Relaxed structures from a DFT study of these cases:
- a large monolayer island on the (100) surface of Al (Fm-3m); unreconstructed
- the step along [010] on the (100) surface of Al (Fm-3m); unreconstructed, one layer high
- the step along [011] on the (100) surface of Al (Fm-3m); unreconstructed, one layer high

They can include metastable forms, forms that only their symmetry keeps from distorting, and reference structures, such as a clean host or a free molecule. Many lattices were held, and may come from another functional.

A slab (27 Al atoms), relaxed in PBEsol:
27
Lattice="4.0173 0 0 0 6.3519 0 0 0 28.5" pbc="T T F"
Al 2.009 0.673 6.143
Al 0 2.525 6.625
Al 2.009 4.454 7.162
Al 0 6.324 7.931
Al 2.009 1.907 8.596
Al 0 3.8 9.156
Al 2.009 5.669 9.817
Al 0 1.216 10.471
Al 2.009 3.139 11.09
Al 0 5.04 11.723
Al 2.009 0.606 12.357
Al 0 2.526 12.987
Al 2.009 4.441 13.623
Al 0 0 14.25
Al 2.009 1.911 14.877
Al 0 3.826 15.513
Al 2.009 5.746 16.143
Al 0 1.312 16.777
Al 2.009 3.212 17.41
Al 0 5.136 18.029
Al 2.009 0.683 18.683
Al 0 2.552 19.344
Al 2.009 4.445 19.904
Al 0 0.028 20.569
Al 2.009 1.898 21.338
Al 0 3.827 21.875
Al 2.009 5.678 22.357

A slab (4 Al atoms), relaxed in PBEsol:
4
Lattice="2.8407 0 0 0 2.8407 0 0 0 18" pbc="T T F"
Al 0 0 5.925
Al 1.42 1.42 7.98
Al 0 0 10.02
Al 1.42 1.42 12.075

A slab (5 Al atoms), relaxed in PBEsol:
5
Lattice="2.8407 0 0 0 2.8407 0 0 0 20" pbc="T T F"
Al 0 0 5.938
Al 1.42 1.42 7.977
Al 0 0 10
Al 1.42 1.42 12.023
Al 0 0 14.062

A slab (6 Al atoms), relaxed in PBEsol:
6
Lattice="2.8407 0 0 0 2.8407 0 0 0 22" pbc="T T F"
Al 0 0 5.953
Al 1.42 1.42 7.99
Al 0 0 9.997
Al 1.42 1.42 12.003
Al 0 0 14.01
Al 1.42 1.42 16.047

A slab (7 Al atoms), relaxed in PBEsol:
7
Lattice="2.8407 0 0 0 2.8407 0 0 0 24.1" pbc="T T F"
Al 0 0 6.015
Al 1.42 1.42 8.042
Al 0 0 10.055
Al 1.42 1.42 12.05
Al 0 0 14.045
Al 1.42 1.42 16.058
Al 0 0 18.085

A slab (8 Al atoms), relaxed in PBEsol:
8
Lattice="2.8407 0 0 0 2.8407 0 0 0 26.1" pbc="T T F"
Al 0 0 6.021
Al 1.42 1.42 8.051
Al 0 0 10.056
Al 1.42 1.42 12.056
Al 0 0 14.044
Al 1.42 1.42 16.044
Al 0 0 18.049
Al 1.42 1.42 20.079

A slab (9 Al atoms), relaxed in PBEsol:
9
Lattice="2.8407 0 0 0 2.8407 0 0 0 28.1" pbc="T T F"
Al 0 0 6.026
Al 1.42 1.42 8.052
Al 0 0 10.06
Al 1.42 1.42 12.056
Al 0 0 14.05
Al 1.42 1.42 16.044
Al 0 0 18.04
Al 1.42 1.42 20.048
Al 0 0 22.074

A slab (10 Al atoms), relaxed in PBEsol:
10
Lattice="2.8407 0 0 0 2.8407 0 0 0 30.1" pbc="T T F"
Al 0 0 5.985
Al 1.42 1.42 8.024
Al 0 0 10.041
Al 1.42 1.42 12.046
Al 0 0 14.045
Al 1.42 1.42 16.055
Al 0 0 18.054
Al 1.42 1.42 20.059
Al 0 0 22.076
Al 1.42 1.42 24.115

A slab (11 Al atoms), relaxed in PBEsol:
11
Lattice="2.8407 0 0 0 2.8407 0 0 0 32.1" pbc="T T F"
Al 0 0 5.967
Al 1.42 1.42 8.003
Al 0 0 10.024
Al 1.42 1.42 12.034
Al 0 0 14.038
Al 1.42 1.42 16.05
Al 0 0 18.062
Al 1.42 1.42 20.066
Al 0 0 22.076
Al 1.42 1.42 24.097
Al 0 0 26.133

A slab (12 Al atoms), relaxed in PBEsol:
12
Lattice="2.8407 0 0 0 2.8407 0 0 0 34.1" pbc="T T F"
Al 0 0 5.96
Al 1.42 1.42 7.999
Al 0 0 10.016
Al 1.42 1.42 12.027
Al 0 0 14.033
Al 1.42 1.42 16.045
Al 0 0 18.055
Al 1.42 1.42 20.067
Al 0 0 22.073
Al 1.42 1.42 24.084
Al 0 0 26.101
Al 1.42 1.42 28.14

A slab (13 Al atoms), relaxed in PBEsol:
13
Lattice="2.8407 0 0 0 2.8407 0 0 0 36.1" pbc="T T F"
Al 0 0 5.957
Al 1.42 1.42 7.994
Al 0 0 10.015
Al 1.42 1.42 12.023
Al 0 0 14.028
Al 1.42 1.42 16.041
Al 0 0 18.05
Al 1.42 1.42 20.059
Al 0 0 22.072
Al 1.42 1.42 24.077
Al 0 0 26.085
Al 1.42 1.42 28.106
Al 0 0 30.143

A slab (19 Al atoms), relaxed in PBEsol:
19
Lattice="4.0173 0 0 0 6.3519 0 0 0 23.4" pbc="T T F"
Al 2.009 1.951 6.084
Al 0 3.797 6.587
Al 2.009 5.733 7.122
Al 0 1.257 7.892
Al 2.009 3.183 8.56
Al 0 5.082 9.125
Al 2.009 0.611 9.776
Al 0 2.506 10.438
Al 2.009 4.44 11.064
Al 0 0 11.7
Al 2.009 1.912 12.336
Al 0 3.846 12.962
Al 2.009 5.741 13.624
Al 0 1.27 14.275
Al 2.009 3.169 14.84
Al 0 5.095 15.508
Al 2.009 0.619 16.278
Al 0 2.555 16.813
Al 2.009 4.401 17.316

A slab (36 Al atoms), relaxed in PBEsol:
36
Lattice="4.0173 0 0 2.0086 8.2819 0 0 0 29.1" pbc="T T F"
Al 5.022 7.381 6.165
Al 1.004 0.977 6.514
Al 3.013 2.921 6.967
Al 5.022 4.879 7.36
Al 3.013 6.809 8.001
Al 3.013 0.505 8.528
Al 1.004 2.445 8.955
Al 3.013 4.373 9.396
Al 5.022 6.292 9.921
Al 3.013 8.249 10.44
Al 3.013 1.932 10.925
Al 1.004 3.87 11.383
Al 3.013 5.814 11.874
Al 5.022 7.775 12.366
Al 1.004 1.462 12.859
Al 3.013 3.41 13.338
Al 5.022 5.356 13.822
Al 3.013 7.303 14.309
Al 3.013 0.979 14.791
Al 1.004 2.926 15.278
Al 3.013 4.872 15.762
Al 5.022 6.82 16.241
Al 1.004 0.507 16.734
Al 3.013 2.467 17.226
Al 5.022 4.412 17.717
Al 3.013 6.35 18.175
Al 3.013 0.033 18.66
Al 1.004 1.99 19.179
Al 3.013 3.909 19.704
Al 5.022 5.837 20.145
Al 3.013 7.777 20.572
Al 3.013 1.473 21.099
Al 1.004 3.403 21.74
Al 3.013 5.361 22.133
Al 5.022 7.305 22.586
Al 1.004 0.901 22.935

A slab (26 Al atoms), relaxed in PBEsol:
26
Lattice="4.0173 0 0 2.0086 8.2819 0 0 0 24.2" pbc="T T F"
Al 3.013 0.615 6.121
Al 1.004 2.486 6.48
Al 3.013 4.433 6.934
Al 5.022 6.392 7.342
Al 1.004 0.036 7.971
Al 3.013 2.003 8.493
Al 1.004 3.937 8.926
Al 3.013 5.867 9.372
Al 5.022 7.785 9.895
Al 1.004 1.45 10.412
Al 3.013 3.405 10.896
Al 5.022 5.347 11.353
Al 3.013 7.302 11.848
Al 3.013 0.98 12.352
Al 1.004 2.935 12.847
Al 3.013 4.877 13.304
Al 5.022 6.832 13.788
Al 1.004 0.497 14.305
Al 3.013 2.415 14.828
Al 5.022 4.345 15.274
Al 3.013 6.279 15.707
Al 5.022 8.246 16.229
Al 1.004 1.89 16.858
Al 3.013 3.849 17.266
Al 5.022 5.795 17.72
Al 3.013 7.667 18.079

A slab (45 Al atoms), relaxed in PBEsol:
45
Lattice="4.0173 0 0 0 10.2421 0 0 0 29.3" pbc="T T F"
Al 0 7.965 6.123
Al 2.009 9.857 6.39
Al 0 1.585 6.755
Al 2.009 3.539 7.125
Al 0 5.517 7.421
Al 2.009 7.471 7.972
Al 0 9.476 8.417
Al 2.009 1.193 8.763
Al 0 3.154 9.132
Al 2.009 5.103 9.48
Al 0 7.046 9.916
Al 2.009 9.023 10.349
Al 0 0.775 10.741
Al 2.009 2.741 11.125
Al 0 4.705 11.485
Al 2.009 6.662 11.889
Al 0 8.641 12.298
Al 2.009 0.392 12.705
Al 0 2.367 13.096
Al 2.009 4.337 13.477
Al 0 6.297 13.866
Al 2.009 8.267 14.253
Al 0 0 14.65
Al 2.009 1.976 15.047
Al 0 3.945 15.434
Al 2.009 5.905 15.823
Al 0 7.875 16.204
Al 2.009 9.85 16.595
Al 0 1.601 17.002
Al 2.009 3.58 17.411
Al 0 5.538 17.815
Al 2.009 7.501 18.175
Al 0 9.467 18.559
Al 2.009 1.219 18.951
Al 0 3.196 19.384
Al 2.009 5.139 19.82
Al 0 7.088 20.168
Al 2.009 9.049 20.537
Al 0 0.766 20.883
Al 2.009 2.771 21.328
Al 0 4.725 21.879
Al 2.009 6.703 22.175
Al 0 8.657 22.545
Al 2.009 0.386 22.91
Al 0 2.277 23.177

A slab (32 Al atoms), relaxed in PBEsol:
32
Lattice="4.0173 0 0 0 10.2421 0 0 0 24.2" pbc="T T F"
Al 3.013 0.276 6.084
Al 1.004 2.162 6.372
Al 3.013 4.136 6.74
Al 1.004 6.101 7.111
Al 3.013 8.081 7.422
Al 1.004 10.039 7.965
Al 3.013 1.79 8.405
Al 1.004 3.747 8.754
Al 3.013 5.708 9.122
Al 1.004 7.666 9.48
Al 3.013 9.619 9.908
Al 1.004 1.354 10.337
Al 3.013 3.338 10.737
Al 1.004 5.302 11.11
Al 3.013 7.268 11.482
Al 1.004 9.25 11.89
Al 3.013 0.992 12.31
Al 1.004 2.974 12.718
Al 3.013 4.94 13.09
Al 1.004 6.904 13.463
Al 3.013 8.888 13.863
Al 1.004 0.623 14.292
Al 3.013 2.576 14.72
Al 1.004 4.534 15.078
Al 3.013 6.495 15.446
Al 1.004 8.452 15.795
Al 3.013 0.204 16.235
Al 1.004 2.161 16.778
Al 3.013 4.141 17.089
Al 1.004 6.106 17.46
Al 3.013 8.08 17.828
Al 1.004 9.966 18.116

A slab (63 Al atoms), relaxed in PBEsol:
63
Lattice="4.0173 0 0 0 14.2033 0 0 0 29.6" pbc="T T F"
Al 2.009 9.491 6.147
Al 0 11.391 6.322
Al 2.009 13.373 6.589
Al 0 1.144 6.858
Al 2.009 3.124 7.112
Al 0 5.107 7.367
Al 2.009 7.101 7.568
Al 0 9.085 8.017
Al 2.009 11.112 8.363
Al 0 13.084 8.609
Al 2.009 0.86 8.878
Al 0 2.842 9.131
Al 2.009 4.825 9.384
Al 0 6.796 9.634
Al 2.009 8.765 9.975
Al 0 10.763 10.302
Al 2.009 12.777 10.596
Al 0 0.564 10.868
Al 2.009 2.561 11.128
Al 0 4.542 11.397
Al 2.009 6.512 11.661
Al 0 8.486 11.958
Al 2.009 10.483 12.257
Al 0 12.489 12.552
Al 2.009 0.287 12.839
Al 0 2.286 13.115
Al 2.009 4.277 13.388
Al 0 6.255 13.66
Al 2.009 8.226 13.946
Al 0 10.209 14.23
Al 2.009 12.204 14.51
Al 0 0 14.8
Al 2.009 2 15.09
Al 0 3.995 15.37
Al 2.009 5.977 15.654
Al 0 7.948 15.94
Al 2.009 9.926 16.212
Al 0 11.917 16.485
Al 2.009 13.916 16.761
Al 0 1.715 17.048
Al 2.009 3.72 17.343
Al 0 5.717 17.642
Al 2.009 7.691 17.939
Al 0 9.662 18.203
Al 2.009 11.643 18.472
Al 0 13.639 18.732
Al 2.009 1.426 19.004
Al 0 3.44 19.298
Al 2.009 5.438 19.625
Al 0 7.407 19.966
Al 2.009 9.378 20.216
Al 0 11.361 20.469
Al 2.009 13.344 20.722
Al 0 1.119 20.991
Al 2.009 3.091 21.237
Al 0 5.119 21.583
Al 2.009 7.102 22.032
Al 0 9.096 22.233
Al 2.009 11.079 22.488
Al 0 13.059 22.742
Al 2.009 0.83 23.011
Al 0 2.812 23.278
Al 2.009 4.712 23.453

A slab (45 Al atoms), relaxed in PBEsol:
45
Lattice="4.0173 0 0 0 14.2033 0 0 0 24.5" pbc="T T F"
Al 0 13.186 6.137
Al 2.009 0.875 6.301
Al 0 2.857 6.564
Al 2.009 4.825 6.847
Al 0 6.817 7.114
Al 2.009 8.805 7.372
Al 0 10.8 7.568
Al 2.009 12.785 8.007
Al 0 0.609 8.346
Al 2.009 2.576 8.591
Al 0 4.551 8.861
Al 2.009 6.531 9.123
Al 0 8.513 9.382
Al 2.009 10.494 9.638
Al 0 12.467 9.962
Al 2.009 0.265 10.292
Al 0 2.28 10.584
Al 2.009 4.266 10.859
Al 0 6.25 11.12
Al 2.009 8.223 11.385
Al 0 10.203 11.646
Al 2.009 12.191 11.94
Al 0 0 12.25
Al 2.009 2.012 12.56
Al 0 4 12.854
Al 2.009 5.98 13.115
Al 0 7.954 13.38
Al 2.009 9.937 13.641
Al 0 11.923 13.916
Al 2.009 13.938 14.208
Al 0 1.736 14.538
Al 2.009 3.71 14.862
Al 0 5.69 15.118
Al 2.009 7.673 15.377
Al 0 9.653 15.639
Al 2.009 11.627 15.909
Al 0 13.594 16.154
Al 2.009 1.418 16.493
Al 0 3.404 16.932
Al 2.009 5.398 17.128
Al 0 7.386 17.386
Al 2.009 9.378 17.653
Al 0 11.346 17.936
Al 2.009 13.328 18.199
Al 0 1.017 18.363

A slab (13 Al atoms), relaxed in PBEsol:
13
Lattice="2.8407 0 0 1.4203 4.7107 0 0 0 26.5" pbc="T T F"
Al 2.841 3.457 6.073
Al 1.42 1.294 7.111
Al 1.42 3.842 8.465
Al 2.841 1.675 9.596
Al 2.841 4.248 10.848
Al 1.42 2.109 12.032
Al 0 0 13.25
Al 2.841 2.602 14.468
Al 1.42 0.463 15.652
Al 1.42 3.036 16.904
Al 2.841 0.869 18.035
Al 2.841 3.417 19.389
Al 1.42 1.254 20.427

A slab (10 Al atoms), relaxed in PBEsol:
10
Lattice="2.8407 0 0 1.4203 4.7107 0 0 0 22.9" pbc="T T F"
Al 1.42 2.611 6.089
Al 2.841 0.445 7.114
Al 2.841 3.009 8.484
Al 1.42 0.85 9.58
Al 1.42 3.427 10.883
Al 2.841 1.283 12.017
Al 2.841 3.861 13.32
Al 1.42 1.702 14.416
Al 1.42 4.265 15.786
Al 2.841 2.1 16.811

A slab (22 Al atoms), relaxed in PBEsol:
22
Lattice="2.8407 0 0 1.4203 7.3803 0 0 0 28.2" pbc="T T F"
Al 2.841 0.874 6.044
Al 2.841 3.555 6.765
Al 2.841 6.269 7.42
Al 1.42 1.637 8.361
Al 1.42 4.356 9.08
Al 1.42 7.06 9.815
Al 2.841 2.437 10.642
Al 2.841 5.166 11.402
Al 1.42 0.519 12.168
Al 1.42 3.278 12.953
Al 1.42 6.017 13.718
Al 2.841 1.363 14.482
Al 2.841 4.102 15.247
Al 2.841 6.861 16.032
Al 1.42 2.214 16.798
Al 1.42 4.943 17.558
Al 2.841 0.32 18.385
Al 2.841 3.024 19.12
Al 2.841 5.743 19.839
Al 1.42 1.111 20.78
Al 1.42 3.825 21.435
Al 1.42 6.506 22.156

A slab (16 Al atoms), relaxed in PBEsol:
16
Lattice="2.8407 0 0 1.4203 7.3803 0 0 0 23.6" pbc="T T F"
Al 1.42 1.717 6.054
Al 1.42 4.399 6.755
Al 1.42 7.1 7.423
Al 2.841 2.476 8.363
Al 2.841 5.192 9.082
Al 1.42 0.515 9.816
Al 1.42 3.265 10.644
Al 1.42 6.013 11.417
Al 2.841 1.367 12.183
Al 2.841 4.115 12.956
Al 2.841 6.865 13.784
Al 1.42 2.189 14.518
Al 1.42 4.904 15.237
Al 2.841 0.28 16.177
Al 2.841 2.981 16.845
Al 2.841 5.663 17.546

A slab (31 Al atoms), relaxed in PBEsol:
31
Lattice="2.8407 0 0 1.4203 10.1432 0 0 0 28.9" pbc="T T F"
Al 1.42 9.022 6.095
Al 2.841 1.61 6.59
Al 2.841 4.366 7.124
Al 2.841 7.123 7.589
Al 2.841 9.958 8.34
Al 1.42 2.576 8.852
Al 1.42 5.354 9.387
Al 1.42 8.104 9.925
Al 2.841 0.777 10.56
Al 2.841 3.561 11.097
Al 2.841 6.342 11.649
Al 2.841 9.118 12.207
Al 1.42 1.789 12.797
Al 1.42 4.574 13.338
Al 1.42 7.354 13.886
Al 0 0 14.45
Al 2.841 2.789 15.014
Al 2.841 5.569 15.562
Al 2.841 8.354 16.103
Al 1.42 1.025 16.693
Al 1.42 3.801 17.251
Al 1.42 6.583 17.803
Al 1.42 9.366 18.34
Al 2.841 2.039 18.975
Al 2.841 4.789 19.513
Al 2.841 7.567 20.048
Al 1.42 0.185 20.56
Al 1.42 3.02 21.311
Al 1.42 5.777 21.776
Al 1.42 8.533 22.31
Al 2.841 1.122 22.805

A slab (23 Al atoms), relaxed in PBEsol:
23
Lattice="2.8407 0 0 1.4203 10.1432 0 0 0 24.4" pbc="T T F"
Al 2.841 10.021 6.087
Al 1.42 2.62 6.577
Al 1.42 5.367 7.107
Al 1.42 8.123 7.599
Al 2.841 0.814 8.328
Al 2.841 3.58 8.84
Al 2.841 6.349 9.365
Al 2.841 9.11 9.925
Al 1.42 1.776 10.55
Al 1.42 4.56 11.075
Al 1.42 7.341 11.61
Al 0 0 12.2
Al 2.841 2.802 12.79
Al 2.841 5.583 13.325
Al 2.841 8.367 13.85
Al 1.42 1.033 14.475
Al 1.42 3.794 15.035
Al 1.42 6.563 15.56
Al 1.42 9.329 16.072
Al 2.841 2.02 16.801
Al 2.841 4.776 17.293
Al 2.841 7.523 17.823
Al 1.42 0.122 18.313

A slab (49 Al atoms), relaxed in PBEsol:
49
Lattice="2.8407 0 0 1.4203 15.7522 0 0 0 29.4" pbc="T T F"
Al 1.42 11.255 6.107
Al 1.42 14.019 6.396
Al 2.841 1.053 6.741
Al 2.841 3.838 7.09
Al 2.841 6.638 7.444
Al 2.841 9.442 7.721
Al 2.841 12.334 8.271
Al 2.841 15.129 8.591
Al 1.42 2.182 8.943
Al 1.42 4.978 9.286
Al 1.42 7.786 9.626
Al 1.42 10.578 9.969
Al 1.42 13.437 10.41
Al 2.841 0.502 10.762
Al 2.841 3.323 11.117
Al 2.841 6.137 11.456
Al 2.841 8.942 11.81
Al 2.841 11.746 12.171
Al 2.841 14.592 12.562
Al 1.42 1.67 12.927
Al 1.42 4.489 13.278
Al 1.42 7.298 13.623
Al 1.42 10.102 13.974
Al 1.42 12.915 14.327
Al 0 0 14.7
Al 2.841 2.837 15.073
Al 2.841 5.65 15.426
Al 2.841 8.454 15.777
Al 2.841 11.263 16.122
Al 2.841 14.082 16.473
Al 1.42 1.16 16.838
Al 1.42 4.007 17.229
Al 1.42 6.81 17.59
Al 1.42 9.615 17.944
Al 1.42 12.429 18.283
Al 1.42 15.25 18.638
Al 2.841 2.315 18.99
Al 2.841 5.174 19.431
Al 2.841 7.966 19.774
Al 2.841 10.774 20.114
Al 2.841 13.57 20.457
Al 1.42 0.623 20.809
Al 1.42 3.418 21.129
Al 1.42 6.31 21.679
Al 1.42 9.114 21.956
Al 1.42 11.915 22.31
Al 1.42 14.699 22.659
Al 2.841 1.734 23.004
Al 2.841 4.497 23.293

A slab (36 Al atoms), relaxed in PBEsol:
36
Lattice="2.8407 0 0 1.4203 15.7522 0 0 0 24.7" pbc="T T F"
Al 2.841 13.831 6.08
Al 1.42 0.843 6.386
Al 1.42 3.63 6.75
Al 1.42 6.42 7.083
Al 1.42 9.226 7.417
Al 1.42 12.017 7.684
Al 1.42 14.91 8.254
Al 2.841 1.952 8.586
Al 2.841 4.761 8.946
Al 2.841 7.563 9.265
Al 2.841 10.366 9.597
Al 2.841 13.15 9.939
Al 1.42 0.269 10.409
Al 1.42 3.075 10.757
Al 1.42 5.902 11.113
Al 1.42 8.703 11.422
Al 1.42 11.513 11.773
Al 1.42 14.316 12.127
Al 2.841 1.437 12.573
Al 2.841 4.239 12.927
Al 2.841 7.049 13.278
Al 2.841 9.85 13.587
Al 2.841 12.677 13.943
Al 2.841 15.483 14.291
Al 1.42 2.602 14.761
Al 1.42 5.386 15.103
Al 1.42 8.189 15.435
Al 1.42 10.992 15.754
Al 1.42 13.8 16.114
Al 2.841 0.842 16.446
Al 2.841 3.736 17.016
Al 2.841 6.526 17.283
Al 2.841 9.332 17.617
Al 2.841 12.122 17.95
Al 2.841 14.909 18.314
Al 1.42 1.921 18.62
